Relaxed structures from a DFT study of these cases:
- rutile TiO2 with 1 In for Ti and 1 V for Ti in 8 formula units; lowest arrangement found, stress-free
- anatase TiO2 with 1 In for Ti and 1 V for Ti in 8 formula units; lowest arrangement found, stress-free
- α-PbO2-type TiO2 with 1 In for Ti and 1 V for Ti in 8 formula units; lowest arrangement found, stress-free

They can include metastable forms, forms that only their symmetry keeps from distorting, and reference structures, such as a clean host or a free molecule. Many lattices were held, and may come from another functional. Learned potentials proposed many of the starting structures, and made any amorphous part.

A crystal, started in the rutile structure (InTi6VO16), loosely relaxed in PBEsol with the lattice free:
{"group": "Cm", "cell": {"a": 13.665, "b": 6.45, "c": 6.725, "beta": 119.43}, "sites": [["In", "2a", 0.3739, 0.5, 0.3781], ["O", "2a", 0.1249, 0, 0.3079], ["O", "2a", 0.1273, 0.5, 0.4327], ["O", "2a", 0.1277, 0.5, 0.8189], ["O", "2a", 0.1294, 0, 0.9295], ["O", "2a", 0.3633, 0, 0.1769], ["O", "2a", 0.3738, 0.5, 0.0593], ["O", "2a", 0.3767, 0.5, 0.6941], ["O", "2a", 0.3768, 0, 0.5682], ["O", "4b", 0.0136, 0.2057, 0.5069], ["O", "4b", 0.2355, 0.2874, 0.2363], ["O", "4b", 0.2524, 0.1943, 0.7431], ["O", "4b", 0.4979, 0.194, 0.9999], ["Ti", "2a", 0.0037, 0.5, 0.5242], ["Ti", "2a", 0.1209, 0.5, 0.1511], ["Ti", "2a", 0.1274, 0, 0.5805], ["Ti", "2a", 0.2476, 0.5, 0.7536], ["Ti", "2a", 0.3738, 0, 0.8388], ["Ti", "2a", 0.4904, 0.5, 0.9943], ["V", "2a", 0.2421, 0, 0.1951]]}

A crystal, started in the rutile structure (1 In, 16 O, 6 Ti and 1 V atoms), loosely relaxed in PBEsol with the lattice free:
24
Lattice="4.6118 4.5981 0.008 4.7175 -4.7037 -0.0074 -4.6652 0.043 -5.9396" pbc="T T T"
O -1.434 -1.395 -5.875
Ti 0.118 -0.068 -5.877
Ti 4.725 -0.053 -5.825
O 1.394 1.414 -5.845
In 2.292 -2.327 -4.395
O 0.805 -0.846 -4.356
O 3.758 0.86 -4.408
Ti 2.478 2.268 -4.44
O 0.829 3.751 -4.395
O -0.881 0.881 -4.305
Ti 4.707 -0.162 -2.865
V -0.028 0.271 -2.905
O 1.359 1.373 -2.934
O 3.165 3.177 -2.942
O 1.387 -3.305 -2.742
O 3.274 -1.391 -2.742
O 3.821 -3.807 -1.583
O 0.855 -0.894 -1.504
Ti 2.134 -2.204 -1.43
O 5.565 -0.97 -1.378
O 3.747 0.871 -1.39
Ti 2.507 2.243 -1.438
O 1.335 1.353 -0.117
O 3.239 3.272 -0.084

A crystal, started in the rutile structure (1 In, 16 O, 6 Ti and 1 V atoms), relaxed in PBEsol with the lattice free:
24
Lattice="4.6356 4.6289 0.0078 4.6725 -4.6658 -0.0035 -4.6568 0.0111 -5.9463" pbc="T T T"
O -1.434 -1.491 -5.916
Ti 0.014 0.142 -5.943
O 1.421 1.409 -5.935
O 1.344 -3.332 -5.794
O 3.271 -1.414 -5.795
Ti 2.202 -2.294 -4.494
O 0.894 -0.935 -4.488
O -0.927 0.87 -4.5
O 3.691 0.904 -4.463
V 2.602 2.236 -4.54
O 0.851 3.717 -4.437
O 1.366 1.367 -3.198
O 3.213 3.199 -3.232
O 1.414 -3.279 -2.958
Ti 0.069 0.11 -3.038
O 3.214 -1.48 -2.948
Ti 4.684 -0.209 -2.945
Ti 2.358 -2.496 -1.577
O 3.758 -3.81 -1.522
O 0.893 -0.941 -1.533
O 5.506 -0.926 -1.481
O 3.79 0.802 -1.495
In 2.311 2.263 -1.503
Ti 4.738 4.448 -0.039

A crystal, started in the rutile structure (1 In, 16 O, 6 Ti and 1 V atoms), relaxed in r2SCAN+rVV10 with the lattice free:
24
Lattice="4.6238 4.6192 0.0074 4.6546 -4.65 -0.0016 -4.643 0.0096 -5.9681" pbc="T T T"
Ti 0.014 0.135 -5.964
O 1.414 1.405 -5.96
O -1.433 -1.485 -5.932
O 1.336 -3.316 -5.822
O 3.256 -1.406 -5.824
V 2.589 2.243 -4.55
Ti 2.208 -2.297 -4.51
O 0.892 -0.931 -4.504
O -0.927 0.875 -4.516
O 3.673 0.908 -4.478
O 0.856 3.702 -4.457
O 1.364 1.366 -3.202
O 3.206 3.192 -3.239
O 1.403 -3.269 -2.97
O 3.203 -1.472 -2.961
Ti 4.67 -0.203 -2.952
Ti 0.07 0.107 -3.05
Ti 2.339 -2.483 -1.58
O 3.741 -3.795 -1.528
O 0.892 -0.938 -1.535
O 5.49 -0.922 -1.487
O 3.776 0.8 -1.497
In 2.307 2.258 -1.509
Ti 4.725 4.443 -0.034

A crystal, started in the rutile structure (1 In, 16 O, 6 Ti and 1 V atoms), relaxed in LDA with the lattice free:
24
Lattice="4.5882 4.5831 0.0062 4.6129 -4.6078 -0.0039 -4.6021 0.0058 -5.9015" pbc="T T T"
O -1.418 -1.465 -5.875
O 1.406 1.394 -5.886
O 1.324 -3.296 -5.754
O 3.237 -1.391 -5.753
Ti 2.197 -2.28 -4.453
O 0.882 -0.925 -4.456
O -0.926 0.867 -4.466
V 2.552 2.221 -4.502
O 3.654 0.895 -4.431
O 0.867 3.662 -4.407
O 1.355 1.355 -3.183
O 3.189 3.178 -3.206
Ti 0.059 0.097 -3.014
O 1.39 -3.245 -2.935
O 3.179 -1.457 -2.929
Ti 4.635 -0.185 -2.938
Ti 2.318 -2.446 -1.555
O 3.713 -3.761 -1.503
O 0.89 -0.936 -1.528
O 5.444 -0.909 -1.467
O 3.744 0.8 -1.491
In 2.286 2.242 -1.493
Ti 4.613 0.112 -0.001
Ti 4.685 4.415 -0.04

A crystal, started in the columbite structure (InTi6VO16), loosely relaxed in PBEsol with the lattice free:
{"group": "C2", "cell": {"a": 9.122, "b": 11.151, "c": 4.914, "beta": 90.36}, "sites": [["In", "2b", 0, 0.5772, 0.5], ["O", "4c", 0.1117, 0.0467, 0.8313], ["O", "4c", 0.113, 0.4226, 0.3127], ["O", "4c", 0.1153, 0.9301, 0.3298], ["O", "4c", 0.1212, 0.5435, 0.8601], ["O", "4c", 0.1235, 0.3035, 0.8387], ["O", "4c", 0.1344, 0.179, 0.3354], ["O", "4c", 0.1357, 0.7986, 0.8248], ["O", "4c", 0.1515, 0.6915, 0.3157], ["Ti", "2a", 0, 0.9044, 0], ["Ti", "2b", 0, 0.0781, 0.5], ["Ti", "4c", 0.2446, 0.8251, 0.505], ["Ti", "4c", 0.2491, 0.1484, 0.0049], ["V", "2a", 0, 0.395, 0]]}

A crystal, started in the columbite structure (1 In, 16 O, 6 Ti and 1 V atoms), loosely relaxed in PBEsol with the lattice free:
24
Lattice="-0.017 -0.0069 4.9052 4.5475 5.5481 -0.0234 -4.5983 5.5904 0.0081" pbc="T T T"
O 3.626 4.991 0.311
O -1.18 2.07 0.408
O -1.099 4.88 0.386
O -1.293 7.591 0.366
V -0.076 0.98 1.146
In 2.245 3.732 1.197
Ti -2.36 3.793 1.243
Ti -0.054 6.453 1.213
O 1.094 1.953 2.001
O 1.203 7.663 2.014
O -3.547 4.893 2.056
O 0.881 4.988 2.09
O 3.474 6.169 2.703
O -1.316 3.394 2.844
O -1.151 6.227 2.82
O -1.247 8.941 2.976
Ti 2.194 7.314 3.56
Ti -0.071 4.549 3.658
Ti -2.308 7.34 3.697
Ti -0.029 10.116 3.662
O 1.124 3.366 4.31
O -3.595 6.245 4.544
O 1.016 6.202 4.507
O 1.211 8.943 4.488

A crystal, started in the columbite structure (InTi6VO16), loosely relaxed in PBEsol with the lattice free:
{"group": "C2", "cell": {"a": 9.158, "b": 11.175, "c": 4.897, "beta": 90.18}, "sites": [["In", "2a", 0, 0.9138, 0], ["O", "4c", 0.1084, 0.4412, 0.3158], ["O", "4c", 0.113, 0.5563, 0.8268], ["O", "4c", 0.1176, 0.0665, 0.8267], ["O", "4c", 0.1236, 0.3146, 0.8407], ["O", "4c", 0.1246, 0.9416, 0.363], ["O", "4c", 0.133, 0.1884, 0.3332], ["O", "4c", 0.1358, 0.6923, 0.3246], ["O", "4c", 0.1514, 0.8001, 0.8252], ["Ti", "2b", 0, 0.0892, 0.5], ["Ti", "2b", 0, 0.5915, 0.5], ["Ti", "4c", 0.2463, 0.6574, 0.9883], ["Ti", "4c", 0.2491, 0.336, 0.4905], ["V", "2a", 0, 0.4072, 0]]}

A crystal, started in the columbite structure (1 In, 16 O, 6 Ti and 1 V atoms), relaxed in PBEsol with the lattice free:
24
Lattice="0.0209 -0.0032 4.9004 4.5934 5.5914 0.0156 -4.5542 5.5591 -0.023" pbc="T T T"
O -1.351 2.215 0.351
O -1.035 4.918 0.41
O 3.512 4.853 0.418
O -1.254 7.675 0.352
Ti -2.263 3.741 1.188
Ti 0.061 6.545 1.185
In 0.004 0.965 1.266
Ti 2.286 3.77 1.265
O -3.495 4.818 2.087
O 1.028 4.924 2.09
O 1.231 7.667 2.058
O 1.387 2.219 2.216
O -1.213 3.417 2.827
O -1.073 6.259 2.894
O -1.194 8.979 2.857
O 3.504 6.193 3.065
Ti 0.028 4.508 3.714
V -2.214 7.313 3.662
Ti 2.309 7.406 3.694
Ti -0.004 10.085 3.655
O -3.338 6.237 4.353
O 1.036 6.22 4.515
O 1.247 9.045 4.527
O 1.233 3.416 4.582

A crystal, started in the columbite structure (1 In, 16 O, 6 Ti and 1 V atoms), loosely relaxed in r2SCAN+rVV10 with the lattice free:
24
Lattice="0.0221 -0.0029 4.9054 4.5884 5.5847 0.0171 -4.5524 5.5551 -0.0239" pbc="T T T"
O -1.346 2.216 0.343
O -1.041 4.915 0.409
O 3.506 4.855 0.421
O -1.254 7.67 0.352
Ti -2.269 3.737 1.19
Ti 0.06 6.536 1.187
In 0.005 0.972 1.266
Ti 2.29 3.767 1.268
O -3.49 4.824 2.086
O 1.03 4.921 2.096
O 1.227 7.665 2.06
O 1.382 2.217 2.229
O -1.209 3.409 2.825
O -1.078 6.251 2.897
O -1.188 8.97 2.86
O 3.498 6.184 3.058
Ti 0.028 4.499 3.721
V -2.215 7.303 3.666
Ti 2.308 7.396 3.7
Ti -0.005 10.082 3.659
O -3.335 6.231 4.364
O 1.037 6.207 4.523
O 1.239 9.032 4.532
O 1.23 3.407 4.593

A crystal, started in the columbite structure (1 In, 16 O, 6 Ti and 1 V atoms), loosely relaxed in LDA with the lattice free:
24
Lattice="0.0233 -0.0041 4.865 4.5569 5.5297 0.0168 -4.517 5.497 -0.0264" pbc="T T T"
O -1.333 2.192 0.344
O 3.487 4.802 0.415
O -1.024 4.87 0.408
O -1.246 7.589 0.353
Ti -2.246 3.693 1.181
Ti 0.056 6.465 1.183
In 0.004 0.955 1.255
Ti 2.273 3.723 1.256
O 1.227 7.591 2.041
O -3.465 4.77 2.07
O 1.021 4.873 2.071
O 1.373 2.192 2.199
O -1.201 3.38 2.804
O -1.184 8.871 2.834
O -1.056 6.186 2.874
O 3.479 6.12 3.042
V -2.2 7.241 3.637
Ti 0 9.981 3.626
Ti 0.029 4.467 3.687
Ti 2.287 7.33 3.666
O -3.314 6.156 4.317
O 1.233 3.367 4.544
O 1.03 6.146 4.478
O 1.242 8.94 4.494
